Relaxed structures: Ia-3 Pr2O3(100) on Pnma La2TiO5(010)

1 cell of Pr2O3(100) on 1 of La2TiO5(010), with [010] along [100]; the film is strained by +1.4% and −2.0% in the plane and +0.3% along its normal. The learned potential PET-MAD placed the film on the substrate, for up to three pairs of terminations. DFT then relaxed up to 6 Å on each side of the interface, with the rest of the substrate held and the rest of the film rigid, and the same atoms of each slab alone.

The interface (40 La, 196 O, 64 Pr and 20 Ti atoms), relaxed in r2SCAN+rVV10:
320
Lattice="10.9959 0 0 0 11.378 0 0 0 56" pbc="T T F"
O 2.471 0.378 7.203
O 8.006 5.296 7.207
O 2.8 8.45 7.187
O 8.223 8.612 7.194
La 1.163 2.477 7.344
La 7.104 10.788 7.348
O 8.39 1.466 7.377
La 6.654 3.238 7.353
O 2.894 4.239 7.376
O 0.144 4.488 7.449
La 1.599 6.309 7.353
O 5.636 1.215 7.452
Ti 7.465 6.992 7.644
O 5.716 7.062 7.644
O 0.237 9.837 7.571
Ti 1.979 10.04 7.628
O 0.19 6.861 9.135
La 9.856 8.894 9.149
O 5.689 10.203 9.124
La 4.096 0.742 9.169
Ti 8.903 1.487 9.18
O 10.622 2.016 9.186
O 5.122 3.681 9.192
Ti 3.405 4.214 9.177
La 9.605 4.941 9.175
O 2.97 6.079 9.222
La 4.372 8.165 9.156
O 8.484 10.995 9.217
O 2.425 2.567 9.252
O 7.918 3.13 9.254
O 8.188 7.001 9.363
O 2.672 10.05 9.359
O 5.405 1.148 11.196
O 8.385 1.412 11.211
La 1.071 2.438 11.218
La 6.563 3.254 11.219
O 2.889 4.277 11.213
O 10.908 4.539 11.203
La 1.512 6.38 11.212
O 5.901 7.596 11.189
O 3.063 8.301 11.211
O 8.558 8.766 11.21
O 0.398 9.471 11.189
La 7.012 10.691 11.209
O 2.489 0.404 11.253
O 7.98 5.28 11.26
Ti 7.608 7.12 11.286
Ti 2.107 9.944 11.283
La 4.004 0.696 13.172
Ti 8.868 1.455 13.172
O 10.588 1.934 13.172
O 2.409 2.604 13.172
O 7.906 3.085 13.172
O 5.09 3.755 13.172
Ti 3.371 4.234 13.172
La 9.502 4.993 13.172
O 3.003 6.08 13.172
O 0.092 6.853 13.172
O 8.112 7.106 13.172
La 4.445 8.131 13.172
La 9.943 8.936 13.172
O 2.614 9.961 13.172
O 5.59 10.214 13.172
O 8.501 10.988 13.172
O 2.495 0.391 15.132
O 5.406 1.163 15.132
O 8.382 1.417 15.132
La 1.053 2.442 15.132
La 6.551 3.247 15.132
O 2.884 4.272 15.132
O 10.904 4.526 15.132
O 7.993 5.298 15.132
La 1.494 6.385 15.132
Ti 7.625 7.144 15.132
O 5.906 7.623 15.132
O 3.089 8.293 15.132
O 8.587 8.774 15.132
O 0.408 9.444 15.132
Ti 2.127 9.923 15.132
La 6.992 10.682 15.132
La 4.004 0.696 17.091
Ti 8.868 1.455 17.091
O 10.588 1.934 17.091
O 2.409 2.604 17.091
O 7.906 3.085 17.091
O 5.09 3.755 17.091
Ti 3.371 4.234 17.091
La 9.502 4.993 17.091
O 3.003 6.08 17.091
O 0.092 6.853 17.091
O 8.112 7.106 17.091
La 4.445 8.131 17.091
La 9.943 8.936 17.091
O 2.614 9.961 17.091
O 5.59 10.214 17.091
O 8.501 10.988 17.091
O 2.495 0.391 19.051
O 5.406 1.163 19.051
O 8.382 1.417 19.051
La 1.053 2.442 19.051
La 6.551 3.247 19.051
O 2.884 4.272 19.051
O 10.904 4.526 19.051
O 7.993 5.298 19.051
La 1.494 6.385 19.051
Ti 7.625 7.144 19.051
O 5.906 7.623 19.051
O 3.089 8.293 19.051
O 8.587 8.774 19.051
O 0.408 9.444 19.051
Ti 2.127 9.923 19.051
La 6.992 10.682 19.051
Ti 8.919 1.403 20.896
Ti 3.422 4.314 20.885
La 3.993 0.71 21.029
O 10.624 1.943 21.025
O 2.468 2.666 20.979
O 7.951 3.021 20.982
O 5.136 3.823 21.02
La 9.48 4.983 21.028
O 3.022 6.142 20.96
O 8.141 7.09 21.018
O 2.646 9.956 21.048
O 8.513 10.938 20.987
O 0.071 6.821 21.069
La 4.362 8.147 21.127
La 9.861 8.911 21.113
O 5.59 10.252 21.058
O 8.401 1.3 22.808
O 2.81 4.431 22.778
O 2.503 0.522 22.934
La 1.166 2.543 22.946
O 8.041 5.149 22.917
O 5.94 7.807 22.873
O 0.447 9.299 22.901
La 6.669 3.162 22.974
Ti 7.544 7.079 22.991
Ti 2.076 9.966 23.011
La 6.85 10.483 23.04
O 5.319 1.227 23.051
La 1.179 6.669 23.135
O 10.874 4.552 23.204
O 8.511 8.646 23.234
O 2.997 8.368 23.294
Ti 3.571 4.452 24.398
Ti 9.146 1.274 24.463
O 5.362 4.389 24.562
O 10.921 1.508 24.676
O 7.666 6.686 24.876
O 2.297 10.338 24.924
La 3.933 0.765 24.961
La 9.46 4.957 25.021
O 10.638 6.904 24.993
O 8.689 11.006 25.035
O 8.019 2.525 25.139
O 2.668 3.048 25.111
O 2.801 5.909 25.141
O 5.737 10.741 25.108
La 8.939 8.52 25.818
La 3.183 8.262 25.994
Pr 0.538 11.251 26.416
Pr 6.103 5.717 26.463
Pr 7.066 0.618 26.647
Pr 1.86 4.554 27.001
O 10.471 4.492 27.301
O 4.872 1.13 27.364
O 9.552 1.08 27.49
O 7.901 7.167 27.453
O 4.859 7.413 27.516
O 2.331 9.752 27.492
O 4.173 4.48 27.566
O 10.392 9.56 27.574
O 7.533 10.073 27.641
O 2.042 6.776 27.662
O 1.583 1.373 27.798
O 7.157 4.279 27.871
Pr 10.836 2.611 28.774
Pr 3.251 0.005 28.887
Pr 5.555 2.897 28.863
Pr 8.805 5.607 28.892
Pr 0.944 8.385 28.933
Pr 6.457 8.525 28.901
Pr 3.705 6.041 29.231
Pr 9.126 10.922 29.15
O 1.904 4.214 29.725
O 7.361 1.445 29.926
O 4.683 9.729 30.035
O 10.196 7.216 30.095
O 7.158 6.759 30.35
O 1.672 10.159 30.358
O 10.332 1.087 30.465
O 4.328 1.434 30.488
O 9.858 4.111 30.479
O 4.858 4.434 30.49
O 7.662 9.799 30.631
O 2.189 7.124 30.66
Pr 0.538 5.583 31.358
Pr 6.028 11.345 31.355
Pr 8.722 2.411 31.729
Pr 3.238 3.152 31.712
Pr 8.788 8.078 31.802
Pr 3.313 8.865 31.791
Pr 6.046 5.62 32.111
Pr 0.548 11.306 32.078
O 2.202 1.379 32.998
O 7.696 4.163 33.006
O 4.406 7.08 33.006
O 9.888 9.856 32.999
O 7.225 1.101 33.133
O 1.744 4.446 33.135
O 10.355 6.793 33.136
O 4.866 10.139 33.132
O 10.198 1.508 33.428
O 4.703 4.035 33.447
O 7.387 7.204 33.445
O 1.896 9.725 33.426
Pr 0.848 2.746 34.562
Pr 6.346 2.748 34.592
Pr 3.297 5.622 34.578
Pr 8.795 5.623 34.578
Pr 0.247 8.492 34.565
Pr 5.747 8.491 34.591
Pr 3.296 11.304 34.578
Pr 8.792 11.305 34.576
O 4.699 1.509 35.726
O 10.207 4.037 35.707
O 1.889 7.208 35.711
O 7.393 9.723 35.728
O 1.732 1.102 36.023
O 7.239 4.446 36.018
O 4.848 6.793 36.021
O 10.365 10.141 36.022
O 7.705 1.381 36.155
O 2.196 4.163 36.151
O 9.897 7.076 36.151
O 4.394 9.857 36.154
Pr 0.55 5.621 37.043
Pr 6.047 11.306 37.077
Pr 3.269 2.466 37.394
Pr 8.83 3.083 37.382
Pr 3.266 8.158 37.386
Pr 8.831 8.771 37.398
Pr 6.046 5.617 37.703
Pr 0.548 11.309 37.736
O 9.904 1.391 38.631
O 4.39 4.167 38.624
O 7.7 7.068 38.623
O 2.198 9.852 38.63
O 4.857 1.105 38.761
O 10.364 4.45 38.757
O 1.727 6.79 38.758
O 7.242 10.135 38.76
O 1.889 1.515 39.07
O 7.394 4.036 39.051
O 4.7 7.197 39.053
O 10.201 9.725 39.072
Pr 0.249 2.802 40.216
Pr 5.745 2.803 40.19
Pr 3.294 5.616 40.2
Pr 8.794 5.615 40.203
Pr 0.849 8.437 40.217
Pr 6.346 8.435 40.186
Pr 3.297 11.312 40.203
Pr 8.795 11.311 40.202
O 7.387 1.519 41.336
O 4.709 9.726 41.332
O 1.895 4.034 41.353
O 10.197 7.198 41.351
O 10.346 1.104 41.646
O 4.867 4.452 41.647
O 7.23 6.791 41.648
O 1.741 10.134 41.642
O 4.399 1.387 41.776
O 9.892 4.168 41.779
O 2.207 7.07 41.78
O 7.694 9.852 41.776
Pr 0.549 5.617 42.701
Pr 6.048 11.31 42.668
Pr 8.764 2.469 43.01
Pr 3.333 3.082 43.023
Pr 8.767 8.155 43.018
Pr 3.332 8.772 43.007
Pr 6.024 5.602 43.384
Pr 0.53 11.333 43.354
O 2.213 1.359 44.145
O 7.712 4.207 44.164
O 7.36 1.044 44.415
O 1.892 4.514 44.417
O 9.862 9.93 44.444
O 10.271 6.828 44.476
O 4.37 7 44.466
O 4.79 10.099 44.474
O 10.243 1.735 44.567
O 4.767 3.821 44.592
O 7.305 7.386 44.679
O 1.832 9.545 44.652
Pr 0.886 2.851 45.83
Pr 6.398 2.702 45.865
Pr 8.472 5.612 45.933
Pr 0.167 8.476 45.861
Pr 5.65 8.465 45.896
Pr 2.981 11.327 45.909
Pr 9.257 0.252 46.089
Pr 3.757 5.295 46.114
O 0.827 0.572 46.523
O 6.318 4.974 46.549
O 4.695 1.355 46.866
O 10.188 4.203 46.851
O 7.549 1.17 47.49
O 2.041 4.36 47.48
O 4.452 7.136 47.501
O 9.963 9.787 47.473
O 3.94 10.036 47.737
O 9.421 6.88 47.78
O 1.362 7.457 47.764
O 6.86 9.465 47.802
Pr 5.805 0.137 48.315
Pr 0.309 5.412 48.304
Pr 3.186 8.243 48.721
Pr 8.71 8.703 48.73

The strained slab of Ia-3 Pr2O3(100) alone (96 O and 64 Pr atoms), relaxed in r2SCAN+rVV10:
160
Lattice="10.9959 0 0 0 11.378 0 0 0 35.84" pbc="T T F"
Pr 3.09 2.542 6.683
Pr 8.589 3.002 6.683
Pr 5.737 5.836 7.162
Pr 0.24 11.086 7.162
O 9.233 1.075 7.446
O 1.181 1.813 7.532
O 6.678 3.73 7.527
O 3.741 4.462 7.46
O 7.536 6.901 7.892
O 2.039 10.015 7.888
O 4.292 1.461 8.002
O 9.787 4.079 8.012
O 4.656 7.046 8.615
O 10.155 9.876 8.616
O 0.758 6.238 8.815
O 6.255 10.679 8.813
Pr 9.221 5.982 9.331
Pr 3.725 10.936 9.321
Pr 2.934 5.604 9.441
Pr 8.429 11.317 9.432
Pr 5.612 2.702 9.507
Pr 0.121 2.847 9.512
Pr 6.388 8.399 9.537
Pr 0.888 8.517 9.535
O 7.322 1.698 10.65
O 1.828 3.847 10.658
O 10.279 1.146 10.828
O 4.781 4.398 10.836
O 10.246 7.451 10.805
O 4.75 9.47 10.802
O 7.367 6.724 10.93
O 1.871 10.194 10.923
O 4.351 1.271 10.968
O 9.851 4.272 10.978
O 7.704 9.863 11.147
O 2.203 7.058 11.153
Pr 0.522 5.658 11.991
Pr 6.019 11.264 11.976
Pr 8.777 2.491 12.3
Pr 3.293 3.061 12.305
Pr 8.754 8.162 12.361
Pr 3.269 8.75 12.357
Pr 0.543 11.303 12.622
Pr 6.042 5.618 12.655
O 2.197 1.376 13.543
O 7.691 4.16 13.55
O 4.402 7.077 13.55
O 9.883 9.853 13.543
O 7.22 1.098 13.678
O 1.74 4.443 13.679
O 10.35 6.791 13.68
O 4.862 10.136 13.676
O 10.194 1.505 13.972
O 4.699 4.033 13.991
O 7.383 7.201 13.989
O 1.891 9.723 13.97
Pr 0.844 2.743 15.106
Pr 6.342 2.745 15.136
Pr 3.293 5.619 15.122
Pr 8.791 5.62 15.123
Pr 0.243 8.489 15.109
Pr 5.742 8.488 15.135
Pr 3.292 11.302 15.122
Pr 8.788 11.303 15.12
O 4.695 1.507 16.27
O 10.203 4.035 16.251
O 1.884 7.205 16.255
O 7.388 9.72 16.273
O 1.728 1.099 16.567
O 7.234 4.443 16.562
O 4.844 6.79 16.565
O 10.361 10.138 16.566
O 7.701 1.379 16.699
O 2.192 4.16 16.695
O 9.893 7.074 16.695
O 4.39 9.854 16.698
Pr 0.546 5.618 17.587
Pr 6.043 11.303 17.621
Pr 3.265 2.463 17.938
Pr 8.825 3.08 17.926
Pr 3.262 8.155 17.93
Pr 8.826 8.768 17.942
Pr 6.041 5.614 18.247
Pr 0.544 11.307 18.28
O 9.9 1.388 19.175
O 4.385 4.164 19.168
O 7.695 7.065 19.167
O 2.194 9.849 19.174
O 4.852 1.102 19.305
O 10.36 4.447 19.301
O 1.722 6.787 19.302
O 7.238 10.132 19.304
O 1.885 1.512 19.614
O 7.389 4.034 19.595
O 4.696 7.194 19.597
O 10.197 9.722 19.616
Pr 5.741 2.8 20.734
Pr 3.29 5.614 20.744
Pr 8.79 5.613 20.747
Pr 6.341 8.432 20.73
Pr 3.293 11.309 20.747
Pr 8.791 11.308 20.747
Pr 0.244 2.799 20.76
Pr 0.844 8.434 20.761
O 7.383 1.516 21.88
O 1.89 4.031 21.897
O 10.193 7.196 21.895
O 4.705 9.723 21.876
O 10.341 1.101 22.19
O 4.863 4.449 22.191
O 7.226 6.788 22.192
O 1.736 10.132 22.186
O 4.395 1.385 22.32
O 9.888 4.165 22.323
O 2.203 7.068 22.324
O 7.69 9.849 22.32
Pr 0.545 5.614 23.246
Pr 6.044 11.307 23.212
Pr 8.76 2.466 23.554
Pr 3.329 3.079 23.567
Pr 8.762 8.152 23.562
Pr 3.328 8.769 23.551
Pr 6.02 5.599 23.928
Pr 0.526 11.331 23.898
O 2.209 1.356 24.689
O 7.708 4.204 24.708
O 7.356 1.042 24.959
O 1.888 4.511 24.961
O 10.266 6.825 25.02
O 4.366 6.997 25.01
O 9.857 9.927 24.988
O 4.785 10.096 25.018
O 10.238 1.732 25.111
O 4.763 3.818 25.136
O 7.301 7.383 25.223
O 1.827 9.542 25.196
Pr 6.393 2.699 26.409
Pr 0.882 2.848 26.374
Pr 0.163 8.473 26.405
Pr 5.646 8.462 26.44
Pr 8.468 5.609 26.477
Pr 2.977 11.325 26.453
Pr 9.253 0.249 26.633
Pr 3.752 5.292 26.659
O 0.823 0.57 27.067
O 6.313 4.972 27.093
O 4.691 1.352 27.41
O 10.184 4.2 27.395
O 7.545 1.167 28.035
O 2.037 4.357 28.024
O 4.448 7.133 28.045
O 9.959 9.784 28.017
O 9.417 6.877 28.324
O 1.357 7.454 28.308
O 6.856 9.462 28.346
O 3.935 10.034 28.282
Pr 0.305 5.409 28.848
Pr 5.801 0.134 28.859
Pr 3.182 8.24 29.265
Pr 8.705 8.7 29.274

The interface (40 La, 196 O, 64 Pr and 20 Ti atoms), relaxed in r2SCAN+rVV10:
320
Lattice="10.9959 0 0 0 11.378 0 0 0 57.6" pbc="T T F"
O 2.471 0.378 7.025
O 8.006 5.296 7.029
O 2.8 8.45 7.008
O 8.223 8.612 7.015
O 8.39 1.466 7.198
La 1.163 2.477 7.165
La 6.654 3.238 7.174
O 2.894 4.239 7.197
La 1.599 6.309 7.174
La 7.104 10.788 7.169
O 5.636 1.215 7.273
O 0.144 4.488 7.27
O 0.237 9.837 7.392
Ti 1.979 10.04 7.449
Ti 7.465 6.992 7.465
O 5.716 7.062 7.465
O 5.689 10.203 8.945
La 4.096 0.742 8.99
Ti 8.903 1.487 9.001
O 10.622 2.016 9.007
O 5.122 3.681 9.013
Ti 3.405 4.214 8.998
La 9.605 4.941 8.996
O 2.97 6.079 9.043
O 0.19 6.861 8.956
La 4.372 8.165 8.977
La 9.856 8.894 8.971
O 8.484 10.995 9.038
O 2.425 2.567 9.072
O 7.918 3.13 9.075
O 8.188 7.001 9.184
O 2.672 10.05 9.18
O 5.405 1.148 11.017
O 8.385 1.412 11.032
La 1.071 2.438 11.039
La 6.563 3.254 11.04
O 2.889 4.277 11.034
O 10.908 4.539 11.024
La 1.512 6.38 11.034
O 5.901 7.596 11.01
O 3.063 8.301 11.032
O 8.558 8.766 11.031
O 0.398 9.471 11.01
La 7.012 10.691 11.03
O 2.489 0.404 11.074
O 7.98 5.28 11.081
Ti 7.608 7.12 11.107
Ti 2.107 9.944 11.104
La 4.004 0.696 12.993
Ti 8.868 1.455 12.993
O 10.588 1.934 12.993
O 2.409 2.604 12.993
O 7.906 3.085 12.993
O 5.09 3.755 12.993
Ti 3.371 4.234 12.993
La 9.502 4.993 12.993
O 3.003 6.08 12.993
O 0.092 6.853 12.993
O 8.112 7.106 12.993
La 4.445 8.131 12.993
La 9.943 8.936 12.993
O 2.614 9.961 12.993
O 5.59 10.214 12.993
O 8.501 10.988 12.993
O 2.495 0.391 14.953
O 5.406 1.163 14.953
O 8.382 1.417 14.953
La 1.053 2.442 14.953
La 6.551 3.247 14.953
O 2.884 4.272 14.953
O 10.904 4.526 14.953
O 7.993 5.298 14.953
La 1.494 6.385 14.953
Ti 7.625 7.144 14.953
O 5.906 7.623 14.953
O 3.089 8.293 14.953
O 8.587 8.774 14.953
O 0.408 9.444 14.953
Ti 2.127 9.923 14.953
La 6.992 10.682 14.953
La 4.004 0.696 16.912
Ti 8.868 1.455 16.912
O 10.588 1.934 16.912
O 2.409 2.604 16.912
O 7.906 3.085 16.912
O 5.09 3.755 16.912
Ti 3.371 4.234 16.912
La 9.502 4.993 16.912
O 3.003 6.08 16.912
O 0.092 6.853 16.912
O 8.112 7.106 16.912
La 4.445 8.131 16.912
La 9.943 8.936 16.912
O 2.614 9.961 16.912
O 5.59 10.214 16.912
O 8.501 10.988 16.912
O 2.495 0.391 18.872
O 5.406 1.163 18.872
O 8.382 1.417 18.872
La 1.053 2.442 18.872
La 6.551 3.247 18.872
O 2.884 4.272 18.872
O 10.904 4.526 18.872
O 7.993 5.298 18.872
La 1.494 6.385 18.872
Ti 7.625 7.144 18.872
O 5.906 7.623 18.872
O 3.089 8.293 18.872
O 8.587 8.774 18.872
O 0.408 9.444 18.872
Ti 2.127 9.923 18.872
La 6.992 10.682 18.872
Ti 8.919 1.487 20.705
Ti 3.391 4.245 20.73
O 2.416 2.609 20.845
O 7.976 3.143 20.761
O 5.151 3.948 20.757
O 2.945 6.036 20.846
La 4.47 8.076 20.799
O 2.682 9.961 20.828
O 8.502 11.028 20.848
La 3.956 0.701 20.871
O 10.626 1.948 20.868
La 9.546 5.012 20.888
O 0.083 6.824 20.902
O 8.108 7.116 20.851
O 5.599 10.204 20.873
La 9.825 8.913 21.003
O 5.5 1.387 22.539
O 8.334 1.527 22.601
La 6.584 3.453 22.681
O 3.025 4.166 22.712
O 3.156 8.183 22.747
O 0.522 9.288 22.673
Ti 2.159 9.859 22.748
La 6.83 10.915 22.73
O 8.184 5.328 22.835
O 5.749 7.223 22.761
La 1.421 6.394 22.886
Ti 7.544 7.086 22.885
O 2.519 0.312 22.956
La 1.166 2.352 22.981
O 8.21 8.844 22.953
O 0.012 4.479 23.078
Ti 8.966 1.714 24.276
Ti 3.596 4.019 24.409
O 10.657 1.367 24.643
La 4.456 8.034 24.575
O 5.342 3.71 24.727
O 2.62 9.643 24.721
O 5.535 10.039 24.726
O 7.738 6.966 24.825
O 8.338 3.304 24.884
O 3.286 5.792 24.901
O 0.326 6.893 24.89
O 2.69 2.598 25.005
La 9.672 5.391 25.149
O 7.906 0.549 25.168
La 7.847 9.179 25.52
La 3.663 0.219 25.616
O 9.962 9.664 25.589
Pr 1 8.805 26.181
Pr 6.684 2.607 26.471
Pr 9.776 0.237 26.874
Pr 4.002 5.728 27.136
O 2.834 10.483 27.437
O 5.125 1.232 27.495
O 2.332 7.369 27.556
O 0.276 1.689 27.748
O 5.814 4.267 27.743
O 10.088 5.195 27.663
O 7.943 9.975 27.709
O 8.205 1.73 28.045
O 5.352 7.32 28.061
O 10.973 9.98 28.201
O 2.797 4.463 28.491
Pr 9.931 3.115 29.025
Pr 1.079 5.94 29.019
Pr 6.729 0.083 29.079
Pr 1.392 0.259 29.136
Pr 3.681 8.75 29.061
Pr 4.364 2.924 29.219
Pr 6.79 5.781 29.256
Pr 9.268 8.853 29.294
O 8.221 4.252 30.349
O 5.385 9.929 30.29
O 2.76 1.75 30.392
O 10.868 7.497 30.359
O 10.744 1.367 30.621
O 5.3 4.694 30.61
O 2.869 7.076 30.554
O 8.341 10.421 30.625
O 5.736 1.581 30.709
O 0.194 4.44 30.678
O 7.919 7.333 30.655
O 2.45 10.097 30.714
Pr 9.57 5.859 31.643
Pr 4.057 0.153 31.673
Pr 1.285 2.701 31.958
Pr 6.847 3.312 31.985
Pr 1.341 8.386 31.957
Pr 6.784 9.046 31.985
Pr 9.564 0.18 32.326
Pr 4.066 5.866 32.293
O 7.924 1.64 33.22
O 2.41 4.415 33.214
O 5.72 7.317 33.213
O 0.218 10.101 33.22
O 8.384 4.699 33.346
O 10.743 7.039 33.348
O 5.262 10.384 33.35
O 2.877 1.353 33.35
O 5.414 4.285 33.641
O 2.721 7.445 33.642
O 10.906 1.764 33.66
O 8.221 9.973 33.661
Pr 1.317 0.183 34.793
Pr 6.816 0.182 34.792
Pr 3.765 3.052 34.779
Pr 9.265 3.051 34.805
Pr 1.314 5.865 34.79
Pr 6.814 5.864 34.792
Pr 4.366 8.684 34.776
Pr 9.865 8.685 34.806
O 5.407 1.768 35.925
O 10.911 4.283 35.943
O 8.217 7.447 35.94
O 2.729 9.975 35.922
O 8.366 1.353 36.235
O 2.888 4.701 36.236
O 5.25 7.04 36.238
O 10.757 10.383 36.232
O 2.42 1.636 36.366
O 7.913 4.416 36.369
O 0.227 7.319 36.369
O 5.714 10.101 36.366
Pr 4.069 0.181 37.258
Pr 9.565 5.866 37.291
Pr 6.784 2.717 37.6
Pr 1.353 3.331 37.612
Pr 6.787 8.404 37.608
Pr 1.352 9.021 37.596
Pr 9.564 0.177 37.918
Pr 4.066 5.869 37.951
O 0.222 1.628 38.838
O 5.716 4.412 38.845
O 2.426 7.329 38.845
O 7.908 10.104 38.838
O 5.245 1.35 38.973
O 10.76 4.695 38.975
O 8.375 7.042 38.975
O 2.886 10.388 38.971
O 8.219 1.756 39.267
O 2.723 4.284 39.286
O 5.408 7.453 39.285
O 10.912 9.974 39.266
Pr 1.316 0.175 40.417
Pr 6.812 0.176 40.415
Pr 4.367 2.996 40.431
Pr 9.864 2.995 40.401
Pr 1.318 5.871 40.417
Pr 6.815 5.872 40.418
Pr 3.767 8.74 40.43
Pr 9.263 8.741 40.404
O 8.227 4.286 41.547
O 2.72 1.758 41.565
O 10.905 7.457 41.55
O 5.413 9.972 41.568
O 10.748 1.351 41.863
O 5.259 4.694 41.857
O 2.868 7.041 41.86
O 8.385 10.39 41.861
O 5.725 1.63 41.994
O 0.216 4.412 41.99
O 7.917 7.325 41.991
O 2.415 10.105 41.993
Pr 4.067 0.177 42.916
Pr 9.566 5.87 42.882
Pr 1.289 2.715 43.233
Pr 6.85 3.332 43.221
Pr 1.287 8.406 43.225
Pr 6.851 9.02 43.237
Pr 4.047 5.854 43.536
Pr 9.545 0.193 43.653
O 5.647 7.321 44.45
O 2.425 4.406 44.531
O 7.815 1.581 44.565
O 8.45 4.591 44.583
O 10.682 7.129 44.627
O 0.274 10.151 44.605
O 2.773 1.344 44.692
O 5.351 10.38 44.67
O 10.859 1.966 44.828
O 8.279 9.806 44.846
O 5.412 4.261 44.872
O 2.659 7.425 44.913
Pr 3.844 3.006 46.024
Pr 6.835 5.841 46.025
Pr 4.312 8.69 46.041
Pr 1.269 5.881 46.078
Pr 1.057 0.376 46.182
Pr 9.175 2.879 46.223
Pr 9.918 8.727 46.183
Pr 7.032 11.365 46.195
O 9.504 0.369 46.728
O 5.301 1.455 47.086
O 2.789 10.298 47.068
O 8.177 7.516 47.25
O 5.306 7.072 47.422
O 10.939 4.083 47.541
O 8.015 4.485 47.49
O 2.8 4.603 47.516
O 0.076 7.206 47.549
O 5.765 10.046 47.846
O 2.318 1.731 47.872
Pr 4.076 0.143 48.358
Pr 9.401 5.925 48.613
Pr 1.575 3.55 48.845
Pr 6.592 8.051 48.938
O 8.052 6.902 50.056

The strained slab of Ia-3 Pr2O3(100) alone (96 O and 64 Pr atoms), relaxed in r2SCAN+rVV10:
160
Lattice="10.9959 0 0 0 11.378 0 0 0 38.4" pbc="T T F"
O 0.242 10.42 6.782
Pr 1.706 9.304 8.025
Pr 6.8 2.416 8.054
Pr 9.977 0.009 8.328
Pr 4.271 5.832 8.591
O 6.068 4.261 8.977
O 2.534 7.308 8.998
O 0.374 1.535 9.33
O 8.271 10.091 9.275
O 5.533 1.341 9.354
O 8.437 1.845 9.352
O 3.092 10.343 9.399
O 0.199 9.861 9.676
O 3.08 4.53 9.882
O 5.535 7.061 9.876
O 9.832 5.65 10.164
Pr 7.084 0.051 10.748
Pr 10.176 3.077 10.67
Pr 7.285 5.593 10.72
Pr 1.337 6.008 10.703
Pr 9.427 8.615 10.724
Pr 1.578 0.204 10.794
Pr 4.575 2.959 10.836
Pr 4.013 8.686 10.798
O 5.691 9.906 11.894
O 2.969 1.742 11.956
O 8.467 3.987 12.012
O 0.112 7.573 12.01
O 10.919 1.376 12.226
O 5.586 4.626 12.156
O 3.029 6.99 12.16
O 8.089 7.213 12.241
O 8.661 10.255 12.207
O 5.956 1.547 12.33
O 0.533 4.385 12.266
O 2.704 10.059 12.38
Pr 9.812 5.79 13.165
Pr 4.321 0.123 13.277
Pr 1.522 2.651 13.588
Pr 7.049 3.232 13.618
Pr 1.562 8.361 13.606
Pr 7.067 8.956 13.583
Pr 9.802 0.115 13.927
Pr 4.304 5.801 13.893
O 8.162 1.575 14.821
O 2.648 4.35 14.814
O 5.958 7.251 14.813
O 0.456 10.035 14.821
O 8.622 4.634 14.947
O 10.981 6.974 14.948
O 3.115 1.288 14.951
O 5.5 10.319 14.95
O 5.652 4.22 15.241
O 2.959 7.38 15.243
O 0.148 1.699 15.26
O 8.46 9.908 15.262
Pr 1.555 0.117 16.393
Pr 7.054 0.116 16.393
Pr 4.004 2.987 16.38
Pr 9.503 2.985 16.406
Pr 1.552 5.8 16.391
Pr 7.052 5.799 16.393
Pr 4.604 8.618 16.377
Pr 10.103 8.62 16.407
O 5.645 1.702 17.526
O 0.153 4.217 17.544
O 8.456 7.382 17.541
O 2.967 9.91 17.522
O 8.604 1.287 17.836
O 3.126 4.635 17.837
O 5.488 6.974 17.838
O -0.001 10.318 17.833
O 2.658 1.571 17.966
O 8.151 4.351 17.969
O 0.465 7.254 17.97
O 5.953 10.035 17.966
Pr 4.307 0.115 18.858
Pr 9.804 5.801 18.892
Pr 7.023 2.652 19.201
Pr 1.591 3.266 19.213
Pr 7.025 8.339 19.209
Pr 1.59 8.956 19.197
Pr 9.802 0.112 19.518
Pr 4.304 5.804 19.551
O 0.46 1.562 20.438
O 5.954 4.346 20.445
O 2.664 7.263 20.446
O 8.146 10.039 20.439
O 5.483 1.285 20.573
O 0.003 4.63 20.575
O 8.613 6.977 20.576
O 3.124 10.323 20.572
O 8.457 1.691 20.868
O 2.962 4.219 20.887
O 5.646 7.388 20.885
O 0.154 9.909 20.866
Pr 1.554 0.11 22.018
Pr 7.051 0.111 22.015
Pr 4.605 2.931 22.032
Pr 10.102 2.929 22.001
Pr 1.556 5.805 22.018
Pr 7.053 5.806 22.018
Pr 4.005 8.674 22.031
Pr 9.502 8.676 22.005
O 8.465 4.221 23.147
O 2.958 1.693 23.166
O 0.147 7.391 23.151
O 5.651 9.906 23.168
O 10.986 1.285 23.463
O 5.497 4.629 23.457
O 3.106 6.976 23.461
O 8.624 10.324 23.462
O 5.963 1.565 23.595
O 0.455 4.346 23.591
O 8.156 7.26 23.591
O 2.653 10.04 23.594
Pr 4.306 0.112 24.517
Pr 9.805 5.804 24.483
Pr 1.527 2.65 24.834
Pr 7.088 3.267 24.822
Pr 1.525 8.341 24.825
Pr 7.089 8.955 24.838
Pr 4.286 5.788 25.137
Pr 9.783 0.128 25.253
O 2.663 4.34 26.131
O 5.885 7.256 26.05
O 8.053 1.515 26.165
O 8.688 4.526 26.183
O 10.92 7.064 26.227
O 0.512 10.086 26.205
O 3.011 1.279 26.293
O 5.589 10.314 26.27
O 0.102 1.901 26.429
O 8.517 9.741 26.447
O 5.65 4.195 26.472
O 2.897 7.359 26.514
Pr 4.082 2.94 27.625
Pr 7.073 5.775 27.626
Pr 4.551 8.624 27.642
Pr 1.508 5.816 27.679
Pr 1.295 0.311 27.782
Pr 9.413 2.813 27.824
Pr 10.156 8.662 27.783
Pr 7.27 11.3 27.796
O 9.742 0.303 28.328
O 5.539 1.39 28.686
O 3.027 10.233 28.668
O 8.415 7.451 28.85
O 5.544 7.006 29.022
O 0.181 4.017 29.142
O 8.253 4.419 29.091
O 3.038 4.538 29.116
O 0.315 7.141 29.149
O 6.003 9.98 29.447
O 2.556 1.666 29.473
Pr 4.314 0.077 29.959
Pr 9.639 5.86 30.214
Pr 1.813 3.485 30.445
Pr 6.83 7.986 30.538
O 8.29 6.837 31.657
